Relaxed structures from a DFT study of the reaction Ge2H6(g) → GeH3* + GeH3* (dissociative adsorption; GeH3 goes to the Ge atom and GeH3 to the Si atom) at the two atoms of one dimer (bare Si and bare Ge) on otherwise H-covered Si0.75Ge0.25(001)-2×1, strained to the lattice of Si (−1.0%)

They can include metastable forms and reference structures, such as a clean host or a free molecule. Learned potentials proposed many of the starting structures, and made any amorphous part.

A slab (Ge28H46Si84), relaxed in r2SCAN+rVV10 with the first 64 atoms held:
158
Lattice="15.3748 0 0 0 15.3748 0 0 0 22.5" pbc="T T F"
H 1.922 0.796 6.033
H 5.766 0.796 6.033
H 9.609 0.796 6.033
H 13.453 0.758 6
H 1.922 3.047 6.033
H 5.766 3.047 6.033
H 9.609 3.047 6.033
H 13.453 3.085 6
H 1.922 4.64 6.033
H 5.766 4.64 6.033
H 9.609 4.602 6
H 13.453 4.602 6
H 1.922 6.891 6.033
H 5.766 6.891 6.033
H 9.609 6.929 6
H 13.453 6.929 6
H 1.922 8.446 6
H 5.766 8.483 6.033
H 9.609 8.483 6.033
H 13.453 8.483 6.033
H 5.766 10.735 6.033
H 9.609 10.735 6.033
H 13.453 10.735 6.033
H 1.922 10.773 6
H 1.922 12.327 6.033
H 5.766 12.327 6.033
H 9.609 12.327 6.033
H 13.453 12.327 6.033
H 1.922 14.579 6.033
H 5.766 14.579 6.033
H 9.609 14.579 6.033
H 13.453 14.579 6.033
Si 1.922 1.922 7.009
Si 5.766 1.922 7.009
Si 9.609 1.922 7.009
Ge 13.453 1.922 7.009
Si 1.922 5.766 7.009
Si 5.766 5.766 7.009
Ge 9.609 5.766 7.009
Ge 13.453 5.766 7.009
Ge 1.922 9.609 7.009
Si 5.766 9.609 7.009
Si 9.609 9.609 7.009
Si 13.453 9.609 7.009
Si 1.922 13.453 7.009
Si 5.766 13.453 7.009
Si 9.609 13.453 7.009
Si 13.453 13.453 7.009
Si 0 1.922 8.391
Ge 3.844 1.922 8.391
Si 7.687 1.922 8.391
Si 11.531 1.922 8.391
Ge 0 5.766 8.391
Si 3.844 5.766 8.391
Si 7.687 5.766 8.391
Si 11.531 5.766 8.391
Si 0 9.609 8.391
Si 3.844 9.609 8.391
Si 7.687 9.609 8.391
Si 11.531 9.609 8.391
Ge 0 13.453 8.391
Ge 3.844 13.453 8.391
Si 7.687 13.453 8.391
Si 11.531 13.453 8.391
Si 7.631 3.845 9.737
Si 11.574 3.845 9.741
Si 7.679 11.531 9.738
Si 11.547 11.531 9.74
Si 7.66 0 9.76
Ge 11.565 -0.001 9.793
Si 15.35 0.025 9.776
Si 15.341 3.819 9.777
Si 3.855 3.868 9.769
Si 0.002 7.713 9.765
Si 3.863 7.689 9.751
Ge 7.66 7.685 9.796
Ge 11.553 7.688 9.782
Si 3.853 11.508 9.762
Si 15.366 11.504 9.766
Ge 3.876 15.371 9.844
Si 9.61 11.535 11.038
Si 1.885 0.006 11.106
Si 9.579 -0.001 11.083
Si 1.912 3.844 11.062
Ge 9.597 3.851 11.06
Si 1.932 7.691 11.061
Si 9.615 7.695 11.132
Si 1.924 11.521 11.066
Si 13.489 0.008 11.237
Si 5.754 3.842 11.176
Si 13.444 3.815 11.202
Si 5.729 7.688 11.204
Ge 13.454 11.526 11.224
Ge 5.773 11.556 11.208
Si 5.813 15.353 11.249
Ge 13.499 7.711 11.256
Si 1.91 1.937 12.399
Si 9.61 1.907 12.409
Si 1.903 5.765 12.383
Si 9.654 5.781 12.446
Si 1.92 9.605 12.396
Si 9.661 9.637 12.404
Si 1.922 13.443 12.394
Si 9.599 13.443 12.373
Ge 5.741 1.934 12.642
Si 13.425 1.919 12.621
Ge 5.72 5.761 12.627
Si 13.496 13.476 12.628
Ge 13.445 5.723 12.684
Ge 5.76 9.584 12.668
Si 13.446 9.624 12.705
Si 5.789 13.467 12.672
Ge 0.072 1.938 13.925
Si 11.425 1.921 13.885
Si 3.695 1.951 13.903
Si 0.131 5.765 13.916
Si 3.684 5.761 13.904
Si 0.113 9.61 13.901
Si 3.704 9.581 13.917
Si 11.429 9.557 13.948
Si 7.827 9.652 13.91
Si 0.118 13.439 13.898
Si 7.821 13.429 13.903
Si 3.743 13.457 13.875
Ge 11.453 13.454 13.888
Ge 7.801 1.9 13.96
Ge 7.774 5.763 13.979
Si 11.416 5.819 13.975
Si 8.811 7.73 14.753
Si 10.834 0.017 15.136
Si 10.926 3.845 15.139
Si 3.12 3.854 15.144
Si 0.704 7.692 15.131
Si 3.106 7.673 15.139
Si 0.69 11.526 15.133
Si 8.458 11.539 15.145
Si 10.859 11.501 15.134
Si 0.688 15.346 15.14
Ge 3.127 0.002 15.155
Si 0.723 3.875 15.171
Ge 3.133 11.534 15.159
Si 8.435 15.317 15.161
Ge 8.496 3.827 15.265
Ge 11.08 7.7 15.516
H 11.394 0.014 16.519
H 11.501 3.794 16.515
H 3.698 3.857 16.521
H 0.153 7.69 16.518
H 3.661 7.663 16.525
H 0.139 11.528 16.52
H 7.893 11.527 16.526
H 11.386 11.54 16.53
H 0.143 15.332 16.529
H 0.178 3.886 16.56
H 3.701 11.55 16.585
H 7.9 15.291 16.554
H 3.7 15.369 16.579
H 7.931 3.856 16.692

A slab (Ge28H46Si84), relaxed in r2SCAN+rVV10 with the first 64 atoms held:
158
Lattice="15.3748 0 0 0 15.3748 0 0 0 22.5" pbc="T T F"
H 1.922 0.796 6.033
H 5.766 0.796 6.033
H 9.609 0.796 6.033
H 13.453 0.758 6
H 1.922 3.047 6.033
H 5.766 3.047 6.033
H 9.609 3.047 6.033
H 13.453 3.085 6
H 1.922 4.64 6.033
H 5.766 4.64 6.033
H 9.609 4.602 6
H 13.453 4.602 6
H 1.922 6.891 6.033
H 5.766 6.891 6.033
H 9.609 6.929 6
H 13.453 6.929 6
H 1.922 8.446 6
H 5.766 8.483 6.033
H 9.609 8.483 6.033
H 13.453 8.483 6.033
H 5.766 10.735 6.033
H 9.609 10.735 6.033
H 13.453 10.735 6.033
H 1.922 10.773 6
H 1.922 12.327 6.033
H 5.766 12.327 6.033
H 9.609 12.327 6.033
H 13.453 12.327 6.033
H 1.922 14.579 6.033
H 5.766 14.579 6.033
H 9.609 14.579 6.033
H 13.453 14.579 6.033
Si 1.922 1.922 7.009
Si 5.766 1.922 7.009
Si 9.609 1.922 7.009
Ge 13.453 1.922 7.009
Si 1.922 5.766 7.009
Si 5.766 5.766 7.009
Ge 9.609 5.766 7.009
Ge 13.453 5.766 7.009
Ge 1.922 9.609 7.009
Si 5.766 9.609 7.009
Si 9.609 9.609 7.009
Si 13.453 9.609 7.009
Si 1.922 13.453 7.009
Si 5.766 13.453 7.009
Si 9.609 13.453 7.009
Si 13.453 13.453 7.009
Si 0 1.922 8.391
Ge 3.844 1.922 8.391
Si 7.687 1.922 8.391
Si 11.531 1.922 8.391
Ge 0 5.766 8.391
Si 3.844 5.766 8.391
Si 7.687 5.766 8.391
Si 11.531 5.766 8.391
Si 0 9.609 8.391
Si 3.844 9.609 8.391
Si 7.687 9.609 8.391
Si 11.531 9.609 8.391
Ge 0 13.453 8.391
Ge 3.844 13.453 8.391
Si 7.687 13.453 8.391
Si 11.531 13.453 8.391
Si 7.633 3.846 9.739
Si 11.581 3.842 9.735
Si 7.68 11.531 9.738
Si 11.55 11.533 9.737
Si 7.656 0 9.758
Ge 11.561 -0.001 9.794
Si 15.345 0.025 9.779
Si 15.348 3.818 9.775
Si 3.862 3.869 9.771
Si 0.005 7.713 9.765
Si 3.867 7.69 9.753
Ge 7.65 7.685 9.799
Ge 11.537 7.688 9.783
Si 0 11.506 9.764
Si 3.861 11.506 9.765
Ge 3.871 15.371 9.841
Si 9.615 11.538 11.033
Si 1.882 0.006 11.106
Si 9.574 -0.002 11.082
Si 1.917 3.844 11.062
Ge 9.609 3.843 11.051
Si 1.934 7.691 11.062
Si 9.603 7.695 11.139
Si 1.93 11.522 11.066
Si 13.482 0.009 11.242
Si 13.448 3.805 11.194
Si 5.757 3.852 11.186
Si 5.722 7.688 11.221
Ge 13.488 7.714 11.244
Ge 5.779 11.543 11.22
Ge 13.459 11.538 11.213
Si 5.805 15.352 11.243
Si 1.908 1.938 12.4
Si 9.601 1.905 12.408
Si 1.905 5.765 12.385
Si 9.598 5.767 12.438
Si 1.926 9.605 12.396
Si 9.598 9.646 12.404
Si 1.92 13.443 12.394
Si 9.59 13.443 12.372
Ge 5.736 1.932 12.633
Si 13.418 1.921 12.63
Si 13.492 13.476 12.635
Ge 13.468 5.723 12.661
Ge 5.739 5.762 12.654
Ge 5.788 9.581 12.699
Si 13.471 9.631 12.683
Si 5.783 13.469 12.664
Ge 0.07 1.937 13.926
Si 11.41 1.915 13.89
Si 3.693 1.952 13.902
Si 11.428 5.696 13.93
Si 0.136 5.763 13.921
Si 3.687 5.763 13.903
Si 0.121 9.614 13.904
Si 3.712 9.579 13.916
Si 11.443 9.684 13.896
Si 0.117 13.44 13.899
Si 7.809 13.429 13.896
Si 3.742 13.456 13.874
Ge 11.441 13.461 13.89
Ge 7.789 1.901 13.954
Ge 7.799 5.849 14.001
Si 7.85 9.562 13.967
Ge 10.482 7.701 14.79
Si 10.814 0.018 15.14
Si 3.121 3.856 15.144
Si 0.704 7.693 15.132
Si 3.106 7.674 15.14
Si 0.694 11.53 15.136
Si 8.387 11.523 15.136
Si 0.687 15.347 15.142
Ge 3.127 0.002 15.154
Si 10.842 3.803 15.169
Si 0.723 3.87 15.174
Ge 3.136 11.531 15.158
Si 10.788 11.543 15.157
Si 8.416 15.316 15.155
Ge 8.409 3.851 15.254
Si 8.212 7.749 15.455
H 11.378 0.013 16.522
H 11.461 3.797 16.526
H 3.694 3.855 16.522
H 0.144 7.693 16.516
H 3.651 7.663 16.529
H 0.137 11.528 16.521
H 11.355 11.538 16.537
H 7.856 11.56 16.531
H 0.14 15.332 16.53
H 7.88 15.291 16.547
H 0.174 3.885 16.561
H 3.699 11.553 16.585
H 3.697 15.37 16.579
H 7.892 3.816 16.7

A slab (Ge28H46Si84), relaxed in r2SCAN+rVV10 with the first 64 atoms held:
158
Lattice="15.3748 0 0 0 15.3748 0 0 0 27.5" pbc="T T F"
H 1.922 0.796 6.033
H 5.766 0.796 6.033
H 9.609 0.796 6.033
H 13.453 0.758 6
H 1.922 3.047 6.033
H 5.766 3.047 6.033
H 9.609 3.047 6.033
H 13.453 3.085 6
H 1.922 4.64 6.033
H 5.766 4.64 6.033
H 9.609 4.602 6
H 13.453 4.602 6
H 1.922 6.891 6.033
H 5.766 6.891 6.033
H 9.609 6.929 6
H 13.453 6.929 6
H 1.922 8.446 6
H 5.766 8.483 6.033
H 9.609 8.483 6.033
H 13.453 8.483 6.033
H 5.766 10.735 6.033
H 9.609 10.735 6.033
H 13.453 10.735 6.033
H 1.922 10.773 6
H 1.922 12.327 6.033
H 5.766 12.327 6.033
H 9.609 12.327 6.033
H 13.453 12.327 6.033
H 1.922 14.579 6.033
H 5.766 14.579 6.033
H 9.609 14.579 6.033
H 13.453 14.579 6.033
Si 1.922 1.922 7.009
Si 5.766 1.922 7.009
Si 9.609 1.922 7.009
Ge 13.453 1.922 7.009
Si 1.922 5.766 7.009
Si 5.766 5.766 7.009
Ge 9.609 5.766 7.009
Ge 13.453 5.766 7.009
Ge 1.922 9.609 7.009
Si 5.766 9.609 7.009
Si 9.609 9.609 7.009
Si 13.453 9.609 7.009
Si 1.922 13.453 7.009
Si 5.766 13.453 7.009
Si 9.609 13.453 7.009
Si 13.453 13.453 7.009
Si 0 1.922 8.391
Ge 3.844 1.922 8.391
Si 7.687 1.922 8.391
Si 11.531 1.922 8.391
Ge 0 5.766 8.391
Si 3.844 5.766 8.391
Si 7.687 5.766 8.391
Si 11.531 5.766 8.391
Si 0 9.609 8.391
Si 3.844 9.609 8.391
Si 7.687 9.609 8.391
Si 11.531 9.609 8.391
Ge 0 13.453 8.391
Ge 3.844 13.453 8.391
Si 7.687 13.453 8.391
Si 11.531 13.453 8.391
Si 7.63 3.846 9.737
Si 11.575 3.845 9.741
Si 7.678 11.531 9.737
Si 11.548 11.531 9.74
Si 7.66 0 9.76
Ge 11.565 -0.001 9.793
Si 15.35 0.025 9.776
Si 15.341 3.819 9.777
Si 3.855 3.868 9.769
Si 0.003 7.713 9.765
Si 3.863 7.689 9.751
Ge 7.66 7.685 9.795
Ge 11.554 7.688 9.782
Si 3.852 11.508 9.762
Si 15.366 11.504 9.767
Ge 3.876 15.371 9.844
Si 9.609 11.537 11.037
Si 1.885 0.006 11.107
Si 9.579 -0.001 11.082
Si 1.912 3.844 11.062
Ge 9.596 3.85 11.059
Si 1.932 7.691 11.062
Si 9.616 7.695 11.13
Si 1.924 11.521 11.066
Si 13.489 0.008 11.237
Si 5.754 3.842 11.177
Si 13.444 3.814 11.203
Si 5.729 7.688 11.204
Ge 13.454 11.526 11.225
Ge 5.773 11.556 11.208
Si 5.813 15.353 11.248
Ge 13.5 7.711 11.256
Si 1.91 1.937 12.4
Si 9.61 1.906 12.409
Si 1.903 5.765 12.384
Si 9.657 5.78 12.443
Si 1.921 9.605 12.396
Si 9.663 9.639 12.402
Si 1.922 13.443 12.395
Si 9.599 13.444 12.374
Ge 5.74 1.933 12.642
Si 13.425 1.919 12.622
Ge 5.72 5.761 12.627
Si 13.497 13.476 12.629
Ge 13.447 5.724 12.685
Ge 5.761 9.585 12.668
Si 13.448 9.623 12.705
Si 5.788 13.468 12.672
Ge 0.072 1.938 13.927
Si 11.425 1.92 13.885
Si 3.694 1.951 13.904
Si 0.132 5.765 13.918
Si 3.684 5.761 13.904
Si 0.115 9.609 13.903
Si 3.705 9.581 13.919
Si 11.43 9.561 13.946
Si 7.83 9.653 13.909
Si 0.118 13.439 13.898
Si 7.821 13.43 13.902
Si 3.743 13.457 13.876
Ge 11.453 13.455 13.888
Ge 7.801 1.899 13.96
Ge 7.777 5.762 13.976
Si 11.416 5.817 13.974
Si 8.81 7.729 14.752
Si 10.833 0.018 15.137
Si 10.925 3.844 15.139
Si 3.121 3.854 15.145
Si 0.705 7.692 15.133
Si 3.108 7.673 15.139
Si 0.691 11.526 15.134
Si 8.459 11.54 15.145
Si 10.859 11.503 15.134
Si 0.688 15.346 15.142
Ge 3.127 0.001 15.156
Si 0.723 3.874 15.172
Ge 3.134 11.534 15.16
Si 8.434 15.317 15.162
Ge 8.495 3.826 15.264
Ge 11.081 7.701 15.512
H 11.394 0.014 16.52
H 11.501 3.794 16.515
H 3.699 3.856 16.522
H 0.156 7.691 16.52
H 3.663 7.662 16.525
H 0.14 11.529 16.521
H 7.893 11.527 16.525
H 11.386 11.541 16.53
H 0.143 15.331 16.531
H 0.179 3.886 16.561
H 3.702 11.551 16.586
H 7.899 15.291 16.555
H 3.7 15.37 16.58
H 7.93 3.854 16.691

A slab (Ge30H52Si84), relaxed in r2SCAN+rVV10 with the first 64 atoms held:
166
Lattice="15.3748 0 0 0 15.3748 0 0 0 27.5" pbc="T T F"
H 1.922 0.796 6.033
H 5.766 0.796 6.033
H 9.609 0.796 6.033
H 13.453 0.758 6
H 1.922 3.047 6.033
H 5.766 3.047 6.033
H 9.609 3.047 6.033
H 13.453 3.085 6
H 1.922 4.64 6.033
H 5.766 4.64 6.033
H 9.609 4.602 6
H 13.453 4.602 6
H 1.922 6.891 6.033
H 5.766 6.891 6.033
H 9.609 6.929 6
H 13.453 6.929 6
H 1.922 8.446 6
H 5.766 8.483 6.033
H 9.609 8.483 6.033
H 13.453 8.483 6.033
H 5.766 10.735 6.033
H 9.609 10.735 6.033
H 13.453 10.735 6.033
H 1.922 10.773 6
H 1.922 12.327 6.033
H 5.766 12.327 6.033
H 9.609 12.327 6.033
H 13.453 12.327 6.033
H 1.922 14.579 6.033
H 5.766 14.579 6.033
H 9.609 14.579 6.033
H 13.453 14.579 6.033
Si 1.922 1.922 7.009
Si 5.766 1.922 7.009
Si 9.609 1.922 7.009
Ge 13.453 1.922 7.009
Si 1.922 5.766 7.009
Si 5.766 5.766 7.009
Ge 9.609 5.766 7.009
Ge 13.453 5.766 7.009
Ge 1.922 9.609 7.009
Si 5.766 9.609 7.009
Si 9.609 9.609 7.009
Si 13.453 9.609 7.009
Si 1.922 13.453 7.009
Si 5.766 13.453 7.009
Si 9.609 13.453 7.009
Si 13.453 13.453 7.009
Si 0 1.922 8.391
Ge 3.844 1.922 8.391
Si 7.687 1.922 8.391
Si 11.531 1.922 8.391
Ge 0 5.766 8.391
Si 3.844 5.766 8.391
Si 7.687 5.766 8.391
Si 11.531 5.766 8.391
Si 0 9.609 8.391
Si 3.844 9.609 8.391
Si 7.687 9.609 8.391
Si 11.531 9.609 8.391
Ge 0 13.453 8.391
Ge 3.844 13.453 8.391
Si 7.687 13.453 8.391
Si 11.531 13.453 8.391
Si 7.633 3.847 9.741
Si 11.571 3.844 9.741
Si 7.683 11.53 9.74
Si 11.55 11.533 9.737
Si 7.659 0 9.76
Si 15.348 0.024 9.775
Si 15.34 3.819 9.777
Si 3.857 3.869 9.772
Si 0.003 7.713 9.765
Si 3.864 7.689 9.752
Ge 7.658 7.685 9.795
Ge 11.551 7.687 9.779
Si 3.855 11.508 9.763
Si 15.368 11.504 9.766
Ge 3.875 15.371 9.844
Ge 11.563 15.373 9.792
Si 9.618 11.537 11.039
Si 1.883 0.003 11.104
Si 9.578 0 11.083
Si 1.911 3.843 11.062
Ge 9.598 3.856 11.069
Si 1.933 7.688 11.063
Si 9.613 7.694 11.125
Si 1.926 11.52 11.065
Si 13.486 0.006 11.234
Si 5.755 3.846 11.183
Si 13.441 3.814 11.199
Si 5.727 7.685 11.207
Ge 13.454 11.527 11.22
Ge 5.775 11.553 11.21
Si 5.811 15.353 11.249
Ge 13.498 7.713 11.251
Si 1.904 1.934 12.397
Si 9.609 1.907 12.41
Si 1.9 5.762 12.388
Si 9.653 5.788 12.449
Si 1.92 9.603 12.396
Si 9.674 9.637 12.391
Si 1.922 13.44 12.395
Si 9.6 13.445 12.375
Ge 5.74 1.934 12.643
Si 13.418 1.917 12.615
Ge 5.724 5.763 12.643
Si 13.493 13.475 12.627
Ge 13.432 5.726 12.674
Ge 5.769 9.581 12.672
Si 13.439 9.626 12.697
Si 5.789 13.467 12.672
Ge 0.062 1.931 13.919
Si 3.689 1.945 13.899
Si 11.423 1.922 13.885
Si 0.115 5.761 13.906
Si 3.68 5.753 13.915
Si 11.43 9.541 13.946
Si 0.105 9.612 13.893
Si 3.707 9.578 13.919
Si 7.857 9.647 13.879
Si 0.115 13.436 13.896
Si 7.821 13.434 13.903
Si 3.743 13.455 13.875
Ge 11.453 13.454 13.891
Ge 7.801 1.904 13.962
Ge 7.794 5.785 13.977
Si 11.413 5.842 13.976
Si 8.739 7.755 14.918
Si 10.834 0.019 15.137
Si 3.093 3.84 15.14
Si 10.93 3.856 15.127
Si 0.677 7.69 15.12
Si 3.075 7.671 15.128
Si 0.686 11.522 15.131
Si 8.457 11.532 15.128
Si 10.859 11.493 15.123
Si 0.683 15.343 15.139
Si 0.7 3.871 15.161
Ge 3.13 11.531 15.159
Si 8.435 15.32 15.163
Ge 3.122 15.373 15.154
Ge 8.5 3.837 15.256
Ge 11.112 7.707 15.553
H 5.923 9.06 16.386
H 11.393 0.017 16.521
H 3.638 3.816 16.529
H 11.501 3.801 16.506
H 0.136 7.69 16.512
H 3.594 7.67 16.53
H 0.137 11.524 16.519
H 7.888 11.507 16.511
H 11.378 11.533 16.523
H 0.138 15.329 16.528
H 0.165 3.884 16.555
H 5.601 5.317 16.63
H 8.088 7.832 16.567
H 3.697 11.546 16.588
H 7.899 15.293 16.556
H 3.695 15.37 16.579
H 7.957 3.836 16.695
Ge 6.732 8.211 17.357
Ge 5.81 6.07 17.931
H 7.279 9.062 18.497
H 4.49 6.256 18.662
H 6.814 5.348 18.818

A slab (Ge30H52Si84), relaxed in r2SCAN+rVV10 with the first 64 atoms held:
166
Lattice="15.3748 0 0 0 15.3748 0 0 0 27.5" pbc="T T F"
H 1.922 0.796 6.033
H 5.766 0.796 6.033
H 9.609 0.796 6.033
H 13.453 0.758 6
H 1.922 3.047 6.033
H 5.766 3.047 6.033
H 9.609 3.047 6.033
H 13.453 3.085 6
H 1.922 4.64 6.033
H 5.766 4.64 6.033
H 9.609 4.602 6
H 13.453 4.602 6
H 1.922 6.891 6.033
H 5.766 6.891 6.033
H 9.609 6.929 6
H 13.453 6.929 6
H 1.922 8.446 6
H 5.766 8.483 6.033
H 9.609 8.483 6.033
H 13.453 8.483 6.033
H 5.766 10.735 6.033
H 9.609 10.735 6.033
H 13.453 10.735 6.033
H 1.922 10.773 6
H 1.922 12.327 6.033
H 5.766 12.327 6.033
H 9.609 12.327 6.033
H 13.453 12.327 6.033
H 1.922 14.579 6.033
H 5.766 14.579 6.033
H 9.609 14.579 6.033
H 13.453 14.579 6.033
Si 1.922 1.922 7.009
Si 5.766 1.922 7.009
Si 9.609 1.922 7.009
Ge 13.453 1.922 7.009
Si 1.922 5.766 7.009
Si 5.766 5.766 7.009
Ge 9.609 5.766 7.009
Ge 13.453 5.766 7.009
Ge 1.922 9.609 7.009
Si 5.766 9.609 7.009
Si 9.609 9.609 7.009
Si 13.453 9.609 7.009
Si 1.922 13.453 7.009
Si 5.766 13.453 7.009
Si 9.609 13.453 7.009
Si 13.453 13.453 7.009
Si 0 1.922 8.391
Ge 3.844 1.922 8.391
Si 7.687 1.922 8.391
Si 11.531 1.922 8.391
Ge 0 5.766 8.391
Si 3.844 5.766 8.391
Si 7.687 5.766 8.391
Si 11.531 5.766 8.391
Si 0 9.609 8.391
Si 3.844 9.609 8.391
Si 7.687 9.609 8.391
Si 11.531 9.609 8.391
Ge 0 13.453 8.391
Ge 3.844 13.453 8.391
Si 7.687 13.453 8.391
Si 11.531 13.453 8.391
Si 7.635 3.847 9.739
Si 11.579 3.843 9.739
Si 7.682 11.53 9.74
Si 11.547 11.531 9.742
Si 7.659 0 9.759
Si 15.348 0.025 9.777
Si 15.341 3.82 9.779
Si 3.856 3.868 9.769
Si 0 7.713 9.766
Si 3.862 7.689 9.75
Ge 7.66 7.685 9.793
Ge 11.553 7.688 9.781
Si 3.851 11.509 9.762
Si 15.364 11.504 9.767
Ge 3.874 15.371 9.843
Ge 11.565 15.373 9.792
Si 9.613 11.531 11.044
Si 1.884 0.007 11.107
Si 1.913 3.845 11.063
Ge 9.606 3.847 11.06
Si 1.931 7.691 11.062
Si 9.615 7.691 11.125
Si 1.923 11.522 11.066
Si 9.579 15.369 11.081
Si 13.487 0.007 11.239
Si 5.755 3.845 11.176
Si 13.444 3.818 11.205
Si 5.727 7.688 11.2
Ge 13.451 11.523 11.227
Ge 5.772 11.558 11.205
Si 5.811 15.352 11.245
Ge 13.498 7.712 11.258
Si 1.909 1.939 12.401
Si 9.613 1.902 12.405
Si 1.903 5.766 12.386
Si 9.668 5.776 12.435
Si 1.916 9.605 12.396
Si 9.666 9.629 12.402
Si 1.92 13.444 12.395
Si 9.597 13.442 12.377
Ge 5.738 1.933 12.636
Si 13.423 1.92 12.622
Ge 5.724 5.763 12.627
Si 13.492 13.475 12.63
Ge 13.437 5.727 12.689
Ge 5.758 9.586 12.662
Si 13.435 9.621 12.709
Si 5.787 13.469 12.671
Ge 0.071 1.939 13.927
Ge 7.799 1.897 13.948
Si 11.423 1.92 13.887
Si 3.696 1.952 13.904
Si 0.128 5.766 13.916
Si 3.688 5.763 13.905
Ge 7.802 5.777 13.936
Si 0.107 9.611 13.901
Si 3.704 9.584 13.914
Si 7.833 9.653 13.883
Si 0.115 13.44 13.898
Si 7.817 13.434 13.904
Si 3.742 13.458 13.874
Ge 11.45 13.451 13.894
Si 11.409 5.841 13.985
Si 11.421 9.537 13.958
Si 8.709 7.748 14.901
Si 10.831 0.018 15.138
Si 3.122 3.856 15.144
Si 10.918 3.852 15.129
Si 0.703 7.694 15.13
Si 3.103 7.677 15.133
Si 0.687 11.526 15.133
Si 8.446 11.534 15.135
Si 10.85 11.493 15.129
Si 0.687 15.347 15.141
Ge 3.126 0.002 15.155
Ge 8.483 3.835 15.238
Si 0.724 3.877 15.172
Ge 3.13 11.535 15.158
Si 8.432 15.322 15.161
Ge 11.068 7.703 15.561
H 7.852 7.977 16.448
H 11.387 0.016 16.524
H 11.483 3.792 16.511
H 3.701 3.861 16.522
H 0.159 7.692 16.52
H 3.648 7.672 16.525
H 0.139 11.529 16.521
H 7.877 11.511 16.517
H 11.367 11.535 16.53
H 0.144 15.332 16.532
H 0.183 3.888 16.563
H 3.699 11.549 16.585
H 7.893 15.303 16.553
H 3.699 15.369 16.58
H 7.905 3.834 16.666
H 6.08 6.257 16.718
Ge 7.036 7.113 17.536
H 9.834 5.527 17.908
H 6.281 8.219 18.268
Ge 8.705 5.959 18.824
H 8.038 4.753 19.47
H 9.214 6.916 19.891
